Relaxed structures: amorphous SiO2/HfO2 with an oxide layer of 75% Mg and 25% Po

Each slab has the added oxide between SiO2 below and HfO2 above. Learned potentials melted, quenched and relaxed it. DFT then relaxed only its middle, for up to 12 steps.

A slab (Hf24Mg6O106Po2Si24), relaxed in r2SCAN:
162
Lattice="10.5 0 0 0 10.5 0 0 0 28" pbc="T T F"
O 4.816 9.271 5.061
O 5.303 1.534 5.187
O 2.946 6.941 5.284
O 7.318 10.379 5.272
O 1.127 8.597 5.375
O 5.71 4.229 5.488
Si 5.718 0.02 5.635
O 1.994 0.681 5.704
O 5.503 6.865 5.769
Si 4.252 7.87 5.777
O 0.053 6.23 5.851
O 3.381 3.003 6.035
O 7.854 5.862 5.987
Si 1.434 7.113 5.97
O 9.991 10.393 5.978
O 0.699 2.908 6.144
Si 5.011 2.874 6.069
Si 1.025 9.971 6.203
Si 8.499 0.38 6.284
O 8.59 2.023 6.262
Si 6.28 5.552 6.275
Si 2.096 2.129 6.46
Si 9.253 5.872 6.819
Si 9.8 2.844 6.992
O 3.852 8.416 7.244
O 5.594 0.103 7.258
O 9.397 4.352 7.358
O 5.571 2.79 7.614
O 1.685 7.072 7.589
O 1.512 9.627 7.733
O 8.112 10.235 7.727
O 6.005 5.307 7.876
O 2.183 1.842 8.065
O 9.069 6.907 8.083
Si 2.499 8.381 8.125
O 10.091 1.973 8.328
Si 6.66 10.375 8.44
Si 5.738 3.947 8.753
O 6.533 8.857 9.115
Si 1 1.904 9.172
O 4.443 4.312 9.621
Si 9.429 6.895 9.64
O 6.395 0.811 9.735
O 2.719 8.68 9.692
O 6.875 3.588 9.916
O 10.495 5.669 9.857
O 1.175 0.559 10.095
O 1.08 3.214 10.122
O 3.783 0.526 10.218
O 7.887 6.651 10.242
O 10.065 8.232 10.159
Si 6.792 7.871 10.37
Si 2.469 10.133 10.467
Si 5.22 0.776 10.886
Si 0.479 4.529 10.863
Mg 4.483 5.611 11.01
O 5.385 7.364 10.969
Si 6.406 3.406 11.485
O 5.326 2.193 11.619
O 7.625 8.636 11.585
O 9.653 4.187 11.693
Mg 0.369 8.702 11.737
O 1.592 5.062 11.922
O 2.272 9.582 11.968
O 5.486 10.12 11.999
O 5.783 4.694 12.206
O 7.656 2.833 12.42
Mg 4.413 8.407 12.375
Po 7.713 10.272 12.686
O 3.583 6.393 12.771
Si 9.004 3.555 13.001
O 9.683 9.612 12.994
Si 1.991 6.093 13.134
O 1.092 7.447 13.072
O 10.019 2.497 13.617
Po 8.228 6.703 13.621
Mg 4.995 5.351 13.916
Mg 1.995 9.104 13.887
O 8.691 4.71 14.143
O 3.94 8.956 14.209
O 7.549 9.08 14.281
O 6.473 6.534 14.376
O 1.86 5.443 14.621
O 0.87 10.373 14.806
Hf 0.507 1.768 15.131
Hf 9.535 9.425 15.107
O 2.387 2.499 15.232
O 4.827 3.968 15.314
O 8.861 0.747 15.369
O 9.106 7.238 15.462
Si 3.724 8.246 15.624
O 4.386 6.741 15.687
O 2.115 7.936 15.72
Si 3.646 3.137 16.004
Hf 1.788 6.04 16.563
O 0.095 4.728 16.936
O 4.105 9.244 16.882
O 10.306 2.098 16.957
O 3.134 4.369 17.056
O 10.021 9.712 17.072
O 4.104 2.116 17.234
O 7.098 5.114 17.197
O 7.074 9.925 17.163
Mg 5.362 0.532 17.309
Hf 5.06 5.73 17.27
Hf 9.054 6.045 17.252
Hf 8.599 0.915 17.45
O 6.829 2.029 17.495
O 0.373 7.087 17.624
O 3.211 6.726 17.952
O 5.622 7.362 18.333
O 8.575 7.577 18.465
Hf 0.113 3.381 18.565
Hf 7.194 3.616 18.623
Hf 3.664 8.486 18.74
Hf 10.416 8.704 18.675
Hf 7.003 8.797 18.731
O 1.674 2.133 18.782
O 8.84 2.411 18.928
Hf 3.224 3.217 18.883
O 5.221 4.377 18.989
O 8.899 4.882 19.026
O 1.84 9.292 19.06
O 5.214 9.952 19.129
O 1.777 4.648 19.169
O 8.755 10.087 19.159
O 0.036 1.289 20.721
O 3.536 1.294 20.715
O 7.032 1.29 20.716
O 0.033 6.54 20.725
O 3.538 6.544 20.723
O 7.034 6.54 20.726
O 0.037 4.013 20.916
O 3.531 4.017 20.917
O 7.032 4.016 20.917
O 0.033 9.264 20.912
O 3.532 9.268 20.92
O 7.035 9.263 20.915
Hf 1.783 5.128 21.21
Hf 5.282 5.13 21.21
Hf 8.785 5.13 21.208
Hf 1.782 10.38 21.202
Hf 5.285 10.378 21.203
Hf 8.783 10.379 21.202
Hf 0.034 2.543 22.303
Hf 3.533 2.541 22.302
Hf 7.031 2.542 22.3
Hf 0.034 7.796 22.304
Hf 3.533 7.794 22.307
Hf 7.034 7.792 22.307
O 1.791 1.248 22.675
O 5.285 1.248 22.674
O 8.776 1.251 22.672
O 1.781 3.688 22.735
O 5.279 3.688 22.731
O 8.785 3.69 22.728
O 1.79 6.5 22.679
O 5.284 6.497 22.685
O 8.785 6.5 22.681
O 1.779 8.941 22.729
O 5.285 8.937 22.728
O 8.784 8.941 22.728

A slab (Hf24Mg6O106Po2Si24), relaxed in r2SCAN:
162
Lattice="10.5 0 0 0 10.5 0 0 0 28" pbc="T T F"
O 3.835 1.949 5.139
O 5.42 7.312 5.137
O 4.566 9.791 5.221
O 7.179 9.641 5.299
O 4.214 4.76 5.386
O 2.009 0.063 5.572
O 0.617 8.298 5.629
O 9.753 10.49 5.63
O 2.869 7.014 5.676
Si 5.799 8.831 5.704
Si 3.579 0.453 5.782
O 0.619 5.64 5.765
Si 4.319 6.324 5.881
O 7.817 1.751 5.988
Si 3.627 3.347 5.984
Si 8.202 0.136 6.111
Si 0.658 9.84 6.127
O 2.006 3.444 6.162
Si 1.352 7.005 6.225
O 9.778 3.491 6.273
Si 0.667 4.243 6.595
Si 8.435 2.931 6.973
O 5.976 8.555 7.297
O 3.978 0.544 7.36
O 4.425 3.103 7.38
O 7.401 4.099 7.496
O 4.625 6.351 7.483
O 0.725 9.852 7.736
O 8.092 10.269 7.705
O 1.272 7.04 7.858
Si 4.677 1.736 8.219
O 0.771 4.534 8.193
O 8.822 2.155 8.339
Si 5.634 7.336 8.31
O 6.238 1.427 8.543
Si 7.788 0.97 8.754
O 6.863 6.361 8.759
Si 7.064 4.768 8.928
Si 0.833 5.968 8.986
Si 1.382 9.91 9.221
O 2.95 9.474 9.273
O 5.666 4.139 9.499
O 1.257 0.979 9.571
O 3.785 1.851 9.572
O 10.019 6.411 9.698
O 4.986 7.91 9.69
O 8.14 4.421 10.098
O 2.106 5.933 10.052
O 8.106 0.417 10.209
Si 2.345 1.912 10.324
O 1.772 3.407 10.275
Si 4.038 9.017 10.383
O 0.77 9.1 10.579
Si 2.328 4.697 11.047
O 5.019 10.195 10.953
Si 5.36 3.883 11.056
Mg 9.65 7.394 11.228
O 3.9 4.438 11.44
O 5.559 2.331 11.455
Si 7.995 4.744 11.689
O 3.158 8.507 11.676
O 8.186 8.688 11.742
Si 8.26 10.276 11.677
O 2.405 1.489 11.868
Si 5.487 0.825 12.033
O 6.381 4.73 11.974
Si 1.558 8.718 12.035
O 8.503 6.151 12.199
O 9.467 0.388 12.514
O 7.01 0.466 12.538
O 1.638 4.822 12.484
O 8.705 3.572 12.571
O 0.772 7.42 12.599
Mg 0.706 1.13 12.763
Mg 7.504 7.463 13.198
O 1.486 9.835 13.206
O 4.652 0.845 13.379
Mg 8.394 1.492 13.832
Po 3.471 2.937 13.889
O 10.431 2.425 13.979
Si 9.509 3.725 14.031
Mg 3.246 10.235 14.012
Hf 1.345 5.941 14.102
O 10.069 5.149 14.422
O 6.024 6.974 14.454
O 5.116 3.853 14.637
O 2.953 7.115 14.67
O 8.576 8.023 14.783
O 2.707 4.61 14.89
O 2.909 1.47 15.144
O 8.264 3.384 15.065
Hf 4.569 5.781 15.164
Mg 9.747 9.471 15.332
O 8.494 0.439 15.421
O 3.167 9.509 15.744
O 0.96 6.359 16.4
Po 7.362 7.577 16.351
O 6.09 5.397 16.641
Hf 2.42 7.857 16.589
O 0.78 9.46 16.645
O 1.02 1.986 16.79
Hf 7.645 4.068 16.847
O 6.15 9.531 16.782
Hf 2.338 0.51 16.897
O 6.635 2.275 17.014
O 3.905 6.505 17.007
Hf 7.603 0.438 17.153
O 8.637 6.031 17.19
O 8.684 8.98 17.38
O 9.303 3.781 17.858
O 3.986 0.879 17.978
Hf 0.008 5.726 18.062
O 3.156 8.825 18.196
O 4 3.958 18.303
O 9.196 0.795 18.352
Hf 0.107 2.378 18.408
Hf 5.062 5.629 18.44
Hf 5.005 9.408 18.449
Hf 5.174 2.41 18.471
Hf 10.325 9.474 18.463
O 0.643 7.567 18.793
O 5.98 7.577 18.833
O 1.217 0.492 18.899
O 6.521 4.144 18.886
O 1.07 4.178 18.903
O 6.339 0.538 18.969
O 10.39 2.337 20.561
O 5.136 2.353 20.56
O 5.139 5.842 20.56
O 10.394 5.84 20.562
O 5.137 9.34 20.553
O 10.387 9.345 20.555
O 7.669 5.84 20.749
O 2.414 9.345 20.748
O 2.414 2.346 20.759
O 7.664 2.346 20.754
O 2.417 5.844 20.756
O 7.661 9.342 20.759
Hf 1.299 0.594 21.041
Hf 6.552 0.594 21.041
Hf 1.301 4.095 21.047
Hf 6.548 4.095 21.044
Hf 1.302 7.595 21.039
Hf 6.551 7.589 21.041
Hf 3.885 2.346 22.145
Hf 9.135 2.341 22.143
Hf 3.887 5.845 22.145
Hf 9.134 5.84 22.142
Hf 3.885 9.344 22.136
Hf 9.137 9.341 22.14
O 5.178 0.596 22.508
O 10.428 0.589 22.515
O 5.179 4.097 22.519
O 10.428 4.09 22.517
O 5.179 7.595 22.512
O 10.429 7.596 22.509
O 2.738 0.593 22.567
O 7.989 0.595 22.569
O 2.738 4.098 22.576
O 7.987 4.095 22.571
O 2.738 7.598 22.566
O 7.988 7.587 22.569

A slab (Hf24Mg6O106Po2Si24), relaxed in r2SCAN:
162
Lattice="10.5 0 0 0 10.5 0 0 0 28" pbc="T T F"
O 3.696 0.195 5.169
O 1.957 2.213 5.206
O 0.95 10.071 5.255
O 6.264 9.827 5.369
O 7.103 7.134 5.542
Si 2.177 0.62 5.629
O 6.562 4.452 5.637
O 9.173 5.46 5.632
O 8.821 9.131 5.552
O 1.336 4.87 5.723
O 0.394 7.495 5.883
Si 5.102 0.3 6.025
O 3.919 3.954 5.981
Si 7.304 8.705 5.997
Si 10.387 9.056 6.04
O 5.554 1.892 6.145
Si 2.313 3.588 6.073
Si 7.601 5.665 6.079
Si 0.138 5.901 6.233
Si 5.445 3.518 6.439
O 2.238 0.575 7.237
O 4.855 10.169 7.509
O 2.057 3.175 7.62
O 6.982 8.707 7.61
O 10.259 9.547 7.582
O 7.612 5.646 7.701
O 0.058 5.784 7.848
O 5.776 3.847 8.029
Si 1.889 1.726 8.305
O 4.657 7.613 8.414
Si 5.565 8.991 8.375
O 0.335 1.472 8.701
O 2.252 6.723 8.721
Si 6.919 4.729 8.833
Si 10.296 10.442 8.911
Si 0.871 6.026 9.206
O 2.927 1.635 9.542
O 7.983 3.744 9.533
Si 3.473 7.425 9.493
O 8.911 0.1 9.731
O 3.218 8.954 9.944
O 6.11 9.115 9.877
O 0.876 9.804 9.874
O 6.168 5.551 10.049
O 1.201 4.742 10.144
O 0.037 7.056 10.163
O 5.141 0.696 10.83
O 3.625 6.655 10.916
Si 2.04 9.519 10.885
Si 3.697 1.42 10.95
Si 8.357 3.611 11.094
Si 8.797 0.496 11.319
Si 5.977 9.876 11.277
O 8.527 2.1 11.53
O 9.588 4.563 11.49
O 2.75 0.217 11.72
Si 6.229 5.558 11.676
Si 0.222 7.408 11.738
Si 0.861 4.555 11.752
O 1.489 8.408 11.908
O 7.425 10.304 11.874
O 3.878 2.58 11.962
O 7.194 4.289 12.049
O 10.027 0.14 12.235
O 6.98 6.884 12.258
O 0.821 3.042 12.432
O 2.499 4.736 12.379
Si 3.434 6.036 12.403
O 5.233 9.046 12.45
O 9.4 7.809 12.511
O 0.571 6.031 12.566
O 4.942 5.456 12.668
Mg 8.755 5.909 12.932
Mg 3.966 10.266 13.349
Mg 2.672 2.92 13.379
O 3.025 7.021 13.636
Mg 9.696 9.347 13.621
Po 10.224 2.627 14.243
Po 6.254 7.607 14.201
O 9.554 4.611 14.291
O 2.903 1.192 14.379
O 5.525 0.312 14.566
O 7.606 6.081 14.612
O 0.991 8.774 14.617
O 7.739 8.88 14.724
Si 2.424 8.018 14.866
O 9.275 0.228 14.956
O 1.397 3.648 14.976
O 3.641 9.085 15.01
Hf 7.31 0.773 15.24
O 8.026 2.709 15.261
Mg 0.604 5.713 15.266
Hf 8.122 4.607 15.921
Mg 0.562 10.264 15.94
Hf 3.893 0.614 15.957
O 2.175 6.991 16.123
O 0.145 1.831 16.465
O 5.754 1.924 16.517
O 6.167 4.796 16.536
O 9.713 7.071 16.503
O 6.549 7.574 16.705
O 10.114 4.544 16.767
O 2.997 4.72 16.785
O 3.137 2.266 16.87
Hf 8.381 8.566 16.872
O 2.236 10.186 16.974
Hf 1.428 3.397 17.136
O 7.396 10.427 17.065
Hf 4.649 3.649 17.237
O 9.908 9.832 17.607
O 4.673 10.367 18.003
O 8.091 5.126 18.055
Hf 2.83 6.263 18.149
Hf 9.895 6.039 18.245
Hf 6.393 6.246 18.166
Hf 6.24 1.082 18.319
Hf 9.849 1.187 18.26
O 1.21 5.114 18.542
O 4.653 5.276 18.551
Hf 3.007 9.456 18.583
O 8.111 2.046 18.72
O 8.214 7.617 18.72
O 4.257 7.822 18.681
O 0.965 2.284 18.81
O 1.494 7.849 18.773
O 4.943 2.543 18.867
O 2.897 1.067 20.42
O 6.402 1.068 20.42
O 9.9 1.067 20.421
O 2.904 6.318 20.42
O 6.406 6.318 20.417
O 9.902 6.317 20.419
O 2.905 3.595 20.62
O 6.407 3.596 20.617
O 9.905 3.595 20.618
O 2.904 8.847 20.614
O 6.403 8.845 20.612
O 9.905 8.845 20.614
Hf 1.153 2.483 20.906
Hf 4.657 2.485 20.904
Hf 8.155 2.483 20.906
Hf 1.154 7.734 20.901
Hf 4.653 7.734 20.9
Hf 8.154 7.733 20.899
Hf 2.905 5.069 22.006
Hf 6.407 5.073 22.004
Hf 9.905 5.069 22.006
Hf 2.903 10.321 22.005
Hf 6.402 10.318 22.003
Hf 9.902 10.32 22.005
O 1.151 1.115 22.378
O 4.651 1.116 22.376
O 8.152 1.116 22.381
O 1.154 3.923 22.434
O 4.658 3.925 22.431
O 8.155 3.926 22.431
O 1.155 6.365 22.375
O 4.657 6.366 22.374
O 8.154 6.369 22.377
O 1.153 9.174 22.427
O 4.654 9.174 22.427
O 8.151 9.175 22.424

A slab (Hf24Mg6O106Po2Si24), relaxed in r2SCAN:
162
Lattice="10.5 0 0 0 10.5 0 0 0 29" pbc="T T F"
O 8.274 3.358 5.474
O 6.327 1.685 5.555
O 5.627 4.313 5.789
O 10.084 5.055 5.883
O 4.597 10.316 5.915
O 1.891 0.118 6.014
Si 6.782 3.162 6.046
O 0.167 2.249 6.189
Si 9.652 3.538 6.33
O 1.067 7.062 6.336
O 9.786 10.264 6.315
O 9.02 7.674 6.355
O 7.184 9.766 6.418
Si 5.993 0.391 6.483
O 3.303 5.57 6.631
O 3.271 8.268 6.555
Si 3.222 9.884 6.636
Si 0.534 0.724 6.718
Si 10.114 6.482 6.694
Si 8.67 9.215 6.846
Si 2.508 6.942 7.048
Si 4.653 4.762 7.055
O 6.888 3.154 7.674
O 4.352 3.371 7.892
O 9.363 3.619 7.913
O 5.704 0.952 8.007
O 5.41 5.811 8.021
O 3.261 10.345 8.188
O 0.81 0.624 8.347
O 9.987 6.098 8.286
Si 5.638 2.513 8.48
O 8.748 9.251 8.467
O 2.224 7.022 8.64
Si 9.175 4.836 8.952
O 6.569 7.898 8.965
Si 2.168 0.381 9.237
O 7.698 5.417 9.216
Si 6.348 6.304 9.221
Si 7.793 8.713 9.669
O 2.381 1.953 9.81
O 2.867 4.636 9.87
O 5.787 2.69 10.041
Si 2.44 6.219 10.018
O 9.672 4.365 10.409
O 2.136 9.92 10.548
O 7.176 9.898 10.596
Si 2.498 3.286 10.734
O 5.743 6.121 10.683
O 0.986 6.208 10.668
O 8.501 7.662 10.708
O 3.38 7.051 11.017
Si 0.192 5.05 11.447
Si 5.272 2.335 11.511
O 0.086 8.803 11.51
O 5.144 0.697 11.65
O 3.734 2.907 11.744
O 1.271 3.818 11.738
Si 4.826 6.947 11.731
O 5.343 8.485 11.94
Si 6.138 9.9 11.854
Si 9.511 7.713 11.972
Si 1.312 9.749 11.98
O 1.039 0.718 12.517
O 9.931 6.147 12.465
O 6.143 3.041 12.617
O 4.828 5.996 13.019
O 1.921 8.907 13.274
O 6.873 10.178 13.258
O 8.861 8.274 13.357
Mg 0.255 1.801 13.844
O 9.745 3.392 13.828
O 7.7 5.252 13.822
Hf 5.77 4.541 13.968
Po 3.532 1.361 14.058
Si 8.565 4.086 14.599
Mg 8.987 6.801 14.61
Hf 8.076 9.709 14.714
O 4.392 3.078 14.79
Si 1.784 8.38 14.835
O 1.902 2.053 14.96
O 9.654 0.544 15.113
O 0.562 7.291 15.149
O 7.349 3.139 15.161
O 3.328 7.919 15.192
O 2.45 5.347 15.489
O 4.237 0.365 15.609
O 5.631 5.678 15.646
O 9.245 5.13 15.754
O 7.837 8.099 15.939
O 1.604 9.649 15.896
O 7.092 0.278 16.091
Mg 2.841 3.457 16.064
Hf 0.696 5.478 16.376
Hf 3.953 6.344 16.491
Hf 6.821 2.178 16.928
Hf 3.456 9.529 16.916
Mg 7.13 5.971 17.023
Po 10.267 0.794 17.067
O 1.133 3.618 17.145
O 5.25 8.686 17.357
O 3.597 4.521 17.54
O 2.705 7.663 17.549
O 8.801 2.205 17.624
O 6.988 4.099 17.596
Hf 7.093 9.421 17.723
O 9.18 9.801 17.711
O 5.071 2.486 17.885
O 5.475 6.2 18.221
O 0.884 5.889 18.288
O 3.344 0.334 18.411
O 8.554 5.867 18.532
O 6.469 0.588 18.62
Hf 5.106 4.384 18.953
Hf 8.589 4.004 19.078
Hf 1.868 4.209 19.057
Hf 4.723 1.209 19.411
Hf 1.935 7.355 19.385
Mg 5.192 7.716 19.36
Mg 8.87 7.456 19.535
O 7.092 8.362 19.499
O 3.144 5.719 19.647
O 10.499 3.505 19.69
O 3.545 3.02 19.762
O 6.832 3.359 19.845
O 0.121 8.149 19.77
O 3.51 8.494 19.836
O 1.72 4.684 21.386
O 5.221 4.688 21.388
O 8.712 4.689 21.388
O 1.72 9.933 21.381
O 5.221 9.937 21.383
O 8.711 9.937 21.383
O 1.723 2.158 21.577
O 5.225 2.16 21.583
O 8.722 2.161 21.581
O 1.722 7.407 21.579
O 5.223 7.409 21.583
O 8.721 7.41 21.581
Hf 3.473 3.273 21.868
Hf 6.972 3.278 21.872
Hf 10.473 3.273 21.869
Hf 3.474 8.522 21.866
Hf 6.972 8.527 21.869
Hf 10.473 8.521 21.865
Hf 1.723 0.686 22.964
Hf 5.223 0.687 22.968
Hf 8.721 0.688 22.967
Hf 1.723 5.936 22.969
Hf 5.223 5.938 22.973
Hf 8.721 5.939 22.972
O 3.472 4.642 23.342
O 10.471 4.643 23.34
O 3.472 9.892 23.337
O 6.971 9.893 23.345
O 10.47 9.892 23.334
O 3.472 1.833 23.395
O 6.974 1.835 23.395
O 10.474 1.833 23.394
O 6.97 4.644 23.35
O 3.472 7.085 23.396
O 6.974 7.086 23.397
O 10.473 7.085 23.395

A slab (Hf24Mg6O106Po2Si24), relaxed in r2SCAN:
162
Lattice="10.5 0 0 0 10.5 0 0 0 29" pbc="T T F"
O 10.432 10.447 5.291
O 2.629 0.649 5.392
O 0.204 5.222 5.389
O 7.85 9.579 5.415
O 2.8 4.302 5.509
O 0.784 2.546 5.57
O 5.471 4.987 5.621
O 8.093 5.905 5.58
O 9.876 7.841 5.743
O 6.049 7.687 5.774
O 5.212 10.276 5.788
Si 1.084 0.961 5.873
Si 1.238 4.073 5.971
Si 9.383 9.387 5.984
O 4.524 2.376 6.105
Si 6.55 6.152 6.088
Si 9.622 6.257 6.09
Si 4.257 4.004 6.204
Si 6.425 9.243 6.172
Si 4.026 0.804 6.261
O 1.032 0.646 7.461
O 1.184 4.244 7.582
O 9.28 9.691 7.59
O 6.723 6.075 7.682
O 9.85 6.064 7.709
O 3.598 0.367 7.794
O 4.113 4.438 7.762
O 6.734 9.429 7.775
Si 8.024 10.09 8.538
Si 2.177 0.593 8.583
O 7.815 1.216 8.629
Si 0.467 5.274 8.602
O 4.535 7.667 8.711
O 5.628 2.714 8.908
Si 5.824 6.644 8.965
Si 4.668 3.997 9.21
O 1.308 6.503 9.264
O 2.337 9.547 9.282
O 1.998 1.704 9.673
Si 6.876 2.011 9.73
Si 3.63 8.626 9.739
O 10.39 4.402 9.813
O 5.37 5.319 9.789
O 6.82 7.364 9.974
O 8.315 9.455 9.988
O 3.5 3.673 10.287
O 7.707 3.145 10.543
O 4.639 9.592 10.521
O 6.294 0.976 10.827
Si 1.529 7.026 10.795
O 3.05 7.555 10.841
Si 2.558 2.535 10.937
Si 7.665 8.304 10.932
Si 0.365 4.401 11.356
O 0.603 8.167 11.46
Si 5.639 10.221 11.607
O 1.23 3.09 11.665
O 1.328 5.663 11.686
O 8.682 7.362 11.748
O 3.299 1.634 11.998
O 6.727 9.077 12.019
Si 8.203 3.31 12.098
O 9.505 4.374 12.214
Si 9.963 8.004 12.642
O 8.541 1.94 12.782
O 7.189 4.35 12.903
O 4.961 0.098 13.013
O 9.347 9.374 13.221
Si 4.224 1.515 13.345
O 5.303 2.703 13.297
Mg 8.543 5.755 13.703
O 10.278 6.832 13.669
Po 10.358 0.988 13.847
Po 3.769 6.066 13.807
Si 6.255 3.699 14.159
O 2.632 4.329 14.253
Mg 7.767 9.018 14.458
O 3.382 1.502 14.687
O 5.327 4.94 14.694
Mg 0.808 5.3 14.734
O 7.649 7.084 14.829
O 1.012 10.08 14.829
O 0.404 2.808 14.863
O 2.242 6.771 14.924
O 4.79 7.494 14.861
O 7.218 3.186 15.249
O 9.469 5.096 15.39
O 6.495 10.119 15.448
O 9.289 0.857 15.54
Hf 2.303 2.863 15.717
Mg 4.831 9.171 15.854
Mg 8.979 3.032 15.998
Mg 5.909 6.328 16.049
O 8.806 8.906 16.349
Hf 9.021 6.782 16.413
Hf 0.263 9.883 16.636
O 1.389 4.902 16.726
O 0.552 7.856 16.87
O 1.581 1.256 16.971
Hf 2.391 6.928 16.957
O 7.414 5.804 17.086
O 3.24 8.746 17.137
Hf 7.442 10.235 17.184
O 3.414 3.213 17.312
O 4.258 6.114 17.376
O 7.419 1.768 17.573
O 5.837 9 17.692
O 9.569 0.16 18.104
O 9.448 3.394 18.171
O 9.562 6.004 18.326
O 4.553 0.697 18.39
O 5.933 4.115 18.392
Hf 0.565 4.779 18.547
Hf 2.7 1.65 18.596
Hf 7.794 4.937 18.832
Hf 4.204 9.287 18.829
Hf 5.906 2.158 19.024
Hf 4.166 4.854 18.97
O 2.09 6.205 18.979
Hf 8.972 1.662 19.196
O 1.42 3.077 19.313
O 2.252 10.244 19.29
O 7.255 0.248 19.392
O 7.283 6.658 19.558
O 4.02 2.989 19.688
O 7.534 2.89 20.013
O 5.274 8.82 20.572
O 5.292 5.376 20.746
O 0.052 1.366 20.802
O 0.318 5.01 20.808
O 5.601 1.52 21.032
O 2.867 5.024 21.034
O 0.36 8.406 20.997
O 2.789 8.486 20.975
O 2.807 1.368 21.12
Hf 1.967 3.232 21.262
O 8.062 4.725 21.324
Hf 1.76 6.686 21.28
Hf 1.678 10.182 21.345
Hf 6.793 10.181 21.268
Hf 7.003 6.551 21.451
O 8.038 8.576 21.495
O 8.112 1.092 21.92
Hf 6.914 3.03 22.41
Hf 4.277 8.459 22.389
Hf 9.641 4.91 22.508
Hf 4.396 5.16 22.543
Hf 9.699 8.252 22.546
Hf 4.329 1.273 22.642
Hf 9.874 1.573 22.641
O 3.553 3.237 22.712
O 0.637 3.236 22.788
O 0.446 6.662 22.85
O 5.625 6.989 22.825
O 5.572 9.996 22.838
O 3.133 6.777 22.879
O 8.507 6.602 22.969
O 0.045 10.147 22.994
O 3.022 10.119 22.951
O 8.724 3.182 23.35
O 6.085 4.515 23.329
O 5.854 1.963 23.65

A slab (Hf24Mg6O106Po2Si24), relaxed in r2SCAN:
162
Lattice="10.5 0 0 0 10.5 0 0 0 29" pbc="T T F"
O 8.019 7.15 5.412
O 6.321 9.27 5.517
O 5.318 6.712 5.664
O 4.869 4.063 5.805
O 8.17 0.663 5.867
O 5.598 1.404 6.039
Si 6.573 7.713 5.99
O 0.346 6.641 6.059
O 3.066 2.214 6.217
Si 6.651 0.181 6.304
O 2.818 5.676 6.31
Si 4.449 5.534 6.404
O 0.367 1.914 6.455
Si 4.62 2.615 6.537
Si 9.285 6.987 6.45
O 8.524 3.012 6.636
Si 9.27 1.555 6.732
O 1.88 10.378 6.782
Si 1.857 1.486 7.014
Si 1.638 6.504 7.061
O 9.398 8.479 7.103
O 8.886 5.684 7.333
O 2.342 7.92 7.381
O 6.735 7.722 7.61
Si 8.494 4.187 7.749
O 6.513 10.289 7.902
O 4.791 5.529 8
Si 1.972 9.331 8.016
O 9.37 0.597 8.055
O 4.869 2.918 8.138
O 7.057 4.287 8.449
Si 9.541 9.507 8.359
O 1.124 5.967 8.527
O 2.27 1.735 8.602
Si 6.81 8.898 8.72
O 9.59 3.572 8.777
Si 5.484 4.293 8.794
O 0.569 9.319 8.852
O 3.149 9.835 9.008
O 8.338 9.054 9.33
Si 2.724 0.726 9.848
O 5.938 8.568 9.997
Si 1.163 5.803 10.117
O 5.293 4.475 10.38
O 1.071 4.237 10.581
O 1.391 0.313 10.812
Po 9.702 3.313 10.827
O 10.284 6.454 10.771
O 3.7 1.391 10.897
O 7.767 3.913 10.902
O 2.412 6.555 10.857
O 6.854 6.445 11.33
Si 6.517 4.825 11.399
Si 6.426 8.03 11.441
O 7.683 8.9 12.068
Si 1.234 10.025 12.229
Si 10.144 6.114 12.368
Si 2.383 7.145 12.394
O 5.207 8.346 12.384
O 2.28 8.781 12.391
O 10.245 9.369 12.408
O 9.65 4.594 12.544
Mg 3.006 1.912 12.585
O 6.179 4.477 12.924
O 1.022 6.547 13.06
O 8.995 6.996 13.142
Si 8.935 8.663 13.055
O 1.527 0.69 13.351
O 3.552 6.65 13.37
O 3.266 3.36 13.804
Mg 4.573 5.006 14.019
Mg 7.565 5.494 13.994
O 8.903 1.616 14.229
Hf 4.962 7.98 14.291
O 6.003 6.442 14.644
O 8.722 9.213 14.554
Mg 7.415 0.217 14.705
O 5.709 9.804 14.783
Mg 0.316 1.135 14.879
O 0.949 4.216 14.927
Si 2.49 3.799 15.177
O 8.437 4.219 15.21
Si 8.533 2.614 15.456
O 3.441 4.972 15.756
O 10.27 6.853 15.82
O 3.695 8.298 15.986
O 7.262 1.797 16.138
O 2.278 2.446 16.15
Hf 10.248 4.986 16.314
Mg 4.598 10.063 16.318
O 9.871 2.548 16.443
O 0.006 10.385 16.365
Hf 9.494 8.524 16.539
O 7.645 7.681 16.57
O 4.424 1.305 17.103
Po 2.942 6.949 17.349
Si 3.017 1.923 17.531
O 1.24 5.188 17.68
O 8.722 4.994 17.837
O 1.407 8.322 17.803
O 5.759 9.834 17.832
O 8.503 10.27 17.846
Hf 10.149 1.153 17.986
O 5.464 5.838 17.999
O 1.909 0.792 18.111
Hf 6.67 1.201 18.061
Hf 7.373 6.56 18.113
O 9.278 7.752 18.512
O 3.175 3.133 18.609
O 8.43 2.103 18.759
O 5.876 2.726 18.935
O 3.572 8.114 19.04
O 0.256 2.821 19.157
Hf 1.931 9.592 19.319
Hf 1.625 4.279 19.439
Hf 5.142 4.434 19.393
Hf 8.893 3.922 19.53
O 6.886 7.923 19.594
Hf 5.235 9.136 19.567
Hf 8.533 9.22 19.558
O 10.465 10.299 19.767
O 6.89 0.068 19.989
O 7.084 5.092 19.96
O 3.368 5.315 19.996
O 3.605 10.458 20.012
O 10.412 5.228 20.074
O 1.723 4.086 21.634
O 5.219 4.088 21.637
O 8.728 4.09 21.637
O 1.719 9.337 21.629
O 5.229 9.338 21.63
O 8.723 9.339 21.63
O 1.727 1.365 21.818
O 5.222 1.366 21.823
O 8.725 1.365 21.823
O 1.724 6.612 21.827
O 5.223 6.614 21.825
O 8.722 6.614 21.825
Hf 3.473 0.248 22.108
Hf 6.973 0.248 22.111
Hf 10.475 0.246 22.11
Hf 3.473 5.495 22.12
Hf 6.972 5.498 22.117
Hf 10.473 5.495 22.12
Hf 1.726 2.83 23.216
Hf 5.223 2.831 23.218
Hf 8.726 2.831 23.216
Hf 1.723 8.081 23.214
Hf 5.224 8.082 23.214
Hf 8.723 8.085 23.215
O 3.473 1.678 23.643
O 6.973 1.684 23.639
O 10.477 1.681 23.636
O 3.469 4.121 23.593
O 6.974 4.124 23.588
O 10.478 4.123 23.594
O 3.476 6.931 23.646
O 6.972 6.934 23.643
O 10.472 6.934 23.642
O 3.471 9.372 23.576
O 6.975 9.377 23.586
O 10.473 9.375 23.585
